Relaxed surfaces of NaLi2B3C3 (Pnma)

Miller indices refer to the conventional cell with roughly a = 7.5 Å, b = 2.8 Å, c = 14.3 Å. A slab's termination, or an adsorbate's site, needn't be the most stable one. Unless it was free, the lattice is the bulk crystal's, which may come from another functional.

A (100) slab (24 B, 24 C, 16 Li and 8 Na atoms), relaxed in r2SCAN:
72
Lattice="2.7622 0 0 0 14.3434 0 0 0 29.8333" pbc="T T F"
Na 2.072 5.946 7.383
Li 2.072 1.272 7.756
Li 2.072 10.588 7.893
B 0.691 0.391 9.117
C 0.691 2.038 9.124
B 2.072 12.377 9.091
C 2.072 13.961 9.114
B 2.072 2.862 9.196
C 0.691 11.555 9.163
C 2.072 4.418 9.436
B 0.691 5.198 9.418
C 0.691 6.799 9.396
B 2.072 7.594 9.374
C 2.072 9.178 9.448
B 0.691 9.947 9.384
Na 2.072 1.25 11.146
Li 0.691 3.698 11.129
Li 2.072 5.986 11.131
Li 0.691 8.357 11.118
Na 0.691 13.118 11.134
Li 2.072 10.679 11.188
C 0.691 5.167 12.921
B 0.691 6.765 12.864
C 2.072 7.567 12.862
B 2.072 9.16 12.914
B 2.072 4.371 12.987
C 0.691 9.961 12.957
C 2.072 2.791 13.138
B 0.691 11.542 13.092
C 0.691 0.396 13.205
B 0.691 1.993 13.167
C 2.072 12.339 13.155
B 2.072 13.939 13.198
Li 2.072 1.196 14.925
Li 0.691 3.518 14.912
Na 2.072 5.955 14.919
Na 0.691 8.388 14.914
Li 2.072 10.825 14.922
Li 0.691 13.147 14.909
B 0.691 0.404 16.636
C 2.072 13.948 16.628
C 0.691 2.004 16.678
B 2.072 2.802 16.741
C 0.691 11.553 16.695
B 2.072 12.351 16.666
B 0.691 9.972 16.846
C 2.072 4.382 16.877
B 0.691 5.183 16.92
C 2.072 9.176 16.912
C 0.691 6.777 16.971
B 2.072 7.579 16.969
Li 0.691 3.664 18.645
Na 2.072 1.226 18.7
Li 2.072 5.987 18.715
Li 0.691 8.357 18.702
Li 2.072 10.646 18.704
Na 0.691 13.093 18.688
B 2.072 4.396 20.449
C 0.691 5.165 20.385
C 2.072 7.545 20.437
B 2.072 9.145 20.415
C 0.691 9.926 20.398
B 0.691 6.749 20.459
B 0.691 11.482 20.637
C 0.691 0.382 20.719
B 0.691 1.967 20.743
C 2.072 2.788 20.67
C 2.072 12.306 20.709
B 2.072 13.952 20.716
Li 0.691 3.755 21.94
Li 0.691 13.071 22.077
Na 0.691 8.397 22.45

A (100) slab (24 B, 24 C, 16 Li and 8 Na atoms), relaxed in r2SCAN with the first 36 atoms held:
72
Lattice="2.7622 0 0 0 14.3434 0 0 0 28.1413" pbc="T T F"
B 0.691 0.405 11.166
C 0.691 2.006 11.21
C 0.691 11.554 11.25
B 2.072 12.352 11.213
C 2.072 13.95 11.164
B 2.072 2.802 11.279
C 2.072 4.383 11.424
B 0.691 9.973 11.396
B 0.691 5.18 11.461
C 0.691 6.778 11.51
B 2.072 7.577 11.508
C 2.072 9.178 11.465
Na 2.072 1.22 13.215
Li 0.691 3.656 13.205
Li 2.072 5.974 13.22
Li 0.691 8.369 13.208
Li 2.072 10.687 13.223
Na 0.691 13.123 13.213
B 0.691 6.767 14.92
C 2.072 7.566 14.918
B 2.072 4.37 15.032
C 0.691 5.165 14.963
B 2.072 9.163 14.967
C 0.691 9.961 15.004
B 0.691 11.542 15.15
B 0.691 1.991 15.215
C 2.072 2.789 15.178
C 2.072 12.337 15.219
C 0.691 0.394 15.264
B 2.072 13.938 15.262
Li 2.072 1.198 16.974
Li 0.691 3.515 16.959
Na 2.072 5.952 16.969
Na 0.691 8.392 16.967
Li 2.072 10.828 16.977
Li 0.691 13.146 16.962
B 2.072 4.342 7.422
C 0.691 5.156 7.417
B 0.691 6.757 7.365
C 2.072 7.582 7.425
B 2.072 9.186 7.392
C 0.691 10.005 7.514
C 0.691 0.409 7.626
B 0.691 11.588 7.598
B 2.072 13.963 7.552
B 0.691 1.999 7.672
C 2.072 2.78 7.73
C 2.072 12.38 7.711
Li 2.072 10.833 9.335
Li 2.072 1.18 9.392
Li 0.691 3.49 9.398
Na 2.072 5.926 9.417
Na 0.691 8.399 9.427
Li 0.691 13.161 9.367
B 0.691 0.39 18.84
C 0.691 1.995 18.821
B 2.072 2.77 18.821
C 0.691 11.553 18.83
B 2.072 12.375 18.829
C 2.072 13.949 18.825
C 2.072 4.383 18.916
B 0.691 9.969 18.882
B 0.691 5.181 18.959
B 2.072 7.572 19.038
C 2.072 9.164 18.969
C 0.691 6.776 19.058
Li 0.691 3.583 20.354
Li 2.072 10.743 20.353
Li 2.072 5.924 20.598
Li 0.691 8.442 20.592
Na 2.072 1.345 21.195
Na 0.691 12.99 21.21

A (100) slab (24 B, 24 C, 16 Li and 8 Na atoms), relaxed in r2SCAN with the first 36 atoms held:
72
Lattice="2.7622 0 0 0 14.3434 0 0 0 28.1413" pbc="T T F"
B 0.691 0.405 11.166
C 0.691 2.006 11.21
C 0.691 11.554 11.25
B 2.072 12.352 11.213
C 2.072 13.95 11.164
B 2.072 2.802 11.279
C 2.072 4.383 11.424
B 0.691 9.973 11.396
B 0.691 5.18 11.461
C 0.691 6.778 11.51
B 2.072 7.577 11.508
C 2.072 9.178 11.465
Na 2.072 1.22 13.215
Li 0.691 3.656 13.205
Li 2.072 5.974 13.22
Li 0.691 8.369 13.208
Li 2.072 10.687 13.223
Na 0.691 13.123 13.213
B 0.691 6.767 14.92
C 2.072 7.566 14.918
B 2.072 4.37 15.032
C 0.691 5.165 14.963
B 2.072 9.163 14.967
C 0.691 9.961 15.004
B 0.691 11.542 15.15
B 0.691 1.991 15.215
C 2.072 2.789 15.178
C 2.072 12.337 15.219
C 0.691 0.394 15.264
B 2.072 13.938 15.262
Li 2.072 1.198 16.974
Li 0.691 3.515 16.959
Na 2.072 5.952 16.969
Na 0.691 8.392 16.967
Li 2.072 10.828 16.977
Li 0.691 13.146 16.962
C 0.691 5.167 7.444
B 0.691 6.758 7.358
C 2.072 7.588 7.414
B 2.072 9.187 7.403
B 2.072 4.344 7.455
C 0.691 9.999 7.53
B 0.691 11.584 7.613
B 2.072 13.96 7.598
C 0.691 0.401 7.669
B 0.691 1.992 7.656
C 2.072 2.783 7.713
C 2.072 12.369 7.715
Li 2.072 1.193 9.397
Li 0.691 3.499 9.384
Na 2.072 5.938 9.429
Na 0.691 8.397 9.434
Li 2.072 10.833 9.382
Li 0.691 13.17 9.39
C 2.072 13.957 18.631
B 0.691 0.389 18.683
C 0.691 1.987 18.746
B 2.072 12.4 18.725
B 2.072 2.754 18.809
C 0.691 11.575 18.761
B 0.691 10 18.908
C 2.072 4.367 18.991
B 0.691 5.164 19.037
C 2.072 9.188 19.015
C 0.691 6.78 19.127
B 2.072 7.588 19.096
Li 0.691 3.368 20.429
Li 2.072 11.009 20.368
Li 2.072 5.924 20.633
Li 0.691 8.538 20.637
Na 2.072 0.319 21.036
Na 0.691 11.586 23.193

A (100) slab (48 B, 48 C, 32 Li and 16 Na atoms), relaxed in r2SCAN:
144
Lattice="5.5244 0 0 0 14.3434 0 0 0 29.8544" pbc="T T F"
Na 5.278 6.104 7.287
Na 2.88 8.357 7.286
Li 4.904 1.296 7.75
Li 3.384 13.103 7.737
Li 3.36 3.732 7.877
Li 4.941 10.63 7.875
B 0.717 0.402 9.101
B 3.429 0.422 9.091
C 3.448 2.034 9.133
C 2.073 13.936 9.14
C 4.834 13.962 9.055
C 0.687 2.006 9.216
B 2.043 2.814 9.231
B 4.851 2.835 9.236
C 3.454 11.547 9.174
B 2.046 12.331 9.168
B 4.855 12.353 9.158
C 4.833 4.423 9.338
B 3.438 9.954 9.34
C 0.687 11.535 9.292
C 2.072 4.401 9.4
B 0.704 5.207 9.386
B 3.447 5.233 9.373
C 3.451 6.804 9.41
B 4.836 7.587 9.393
C 4.834 9.173 9.383
B 0.713 9.948 9.381
C 0.689 6.785 9.476
B 2.06 7.578 9.453
C 2.074 9.163 9.489
Li 0.693 3.668 11.111
Li 3.453 3.698 11.111
Li 2.067 5.974 11.143
Li 4.834 5.998 11.126
Li 0.693 8.353 11.139
Li 3.453 8.374 11.128
Li 4.846 10.696 11.145
Na 2.078 1.233 11.166
Na 4.822 1.227 11.161
Li 2.054 10.681 11.165
Na 0.69 13.141 11.17
Na 3.456 13.117 11.154
C 0.691 5.169 12.918
C 3.453 5.169 12.912
B 0.69 6.769 12.872
B 3.452 6.77 12.868
C 2.071 7.571 12.879
C 4.834 7.571 12.87
B 2.071 9.166 12.929
B 4.834 9.168 12.924
B 2.071 4.372 12.985
B 4.834 4.373 12.981
C 0.69 9.967 12.976
C 3.452 9.967 12.969
C 2.071 2.793 13.143
C 4.833 2.793 13.136
B 0.69 11.545 13.112
B 3.452 11.545 13.109
C 0.69 0.399 13.223
C 3.452 0.399 13.219
B 0.69 1.996 13.174
B 3.452 1.997 13.173
C 2.071 12.343 13.181
C 4.833 12.343 13.176
B 2.072 13.941 13.219
B 4.833 13.942 13.217
Li 2.071 1.2 14.934
Li 4.834 1.197 14.933
Li 0.691 3.519 14.92
Li 3.453 3.518 14.92
Na 2.072 5.952 14.926
Na 4.834 5.953 14.924
Na 0.69 8.391 14.931
Na 3.453 8.391 14.929
Li 2.071 10.826 14.934
Li 4.834 10.824 14.934
Li 0.69 13.146 14.921
Li 3.453 13.143 14.921
B 0.691 0.402 16.637
B 3.453 0.402 16.635
C 2.072 13.945 16.636
C 4.834 13.944 16.631
C 0.691 2 16.678
C 3.453 2 16.674
B 2.072 2.799 16.746
B 4.834 2.798 16.742
C 0.691 11.55 16.719
C 3.453 11.55 16.712
B 2.072 12.347 16.681
B 4.834 12.348 16.681
C 2.072 4.377 16.886
C 4.834 4.377 16.879
B 0.691 5.176 16.93
B 3.453 5.177 16.926
C 2.072 9.174 16.942
C 4.834 9.175 16.936
B 0.69 9.97 16.874
B 3.453 9.971 16.869
C 0.691 6.772 16.985
C 3.453 6.773 16.975
B 2.072 7.574 16.987
B 4.834 7.575 16.982
Na 2.068 1.227 18.7
Na 4.834 1.202 18.685
Li 0.678 3.647 18.709
Li 3.47 3.663 18.689
Li 2.071 5.97 18.727
Li 4.831 5.991 18.715
Li 0.69 8.346 18.729
Li 3.457 8.369 18.711
Li 2.071 10.645 18.744
Li 4.832 10.675 18.744
Na 0.703 13.116 18.694
Na 3.446 13.11 18.688
C 3.451 5.18 20.365
B 3.465 6.765 20.402
C 2.073 7.539 20.444
C 4.835 7.558 20.378
B 2.086 4.39 20.514
B 4.811 4.395 20.474
C 0.69 5.171 20.471
B 0.689 6.757 20.461
B 2.077 9.11 20.481
B 4.82 9.136 20.469
C 0.691 9.92 20.516
C 3.452 9.942 20.454
C 4.837 2.808 20.562
B 0.674 11.508 20.618
B 3.482 11.529 20.623
C 4.837 12.337 20.638
C 3.452 0.408 20.715
B 0.669 1.991 20.697
B 3.479 2.013 20.686
C 2.07 2.797 20.68
C 2.077 12.309 20.721
C 0.691 0.381 20.8
B 2.095 13.921 20.763
B 4.807 13.941 20.753
Li 0.583 3.714 21.979
Li 2.164 10.611 21.977
Li 2.141 1.24 22.118
Li 0.62 13.047 22.105
Na 2.644 5.986 22.568
Na 0.246 8.239 22.567
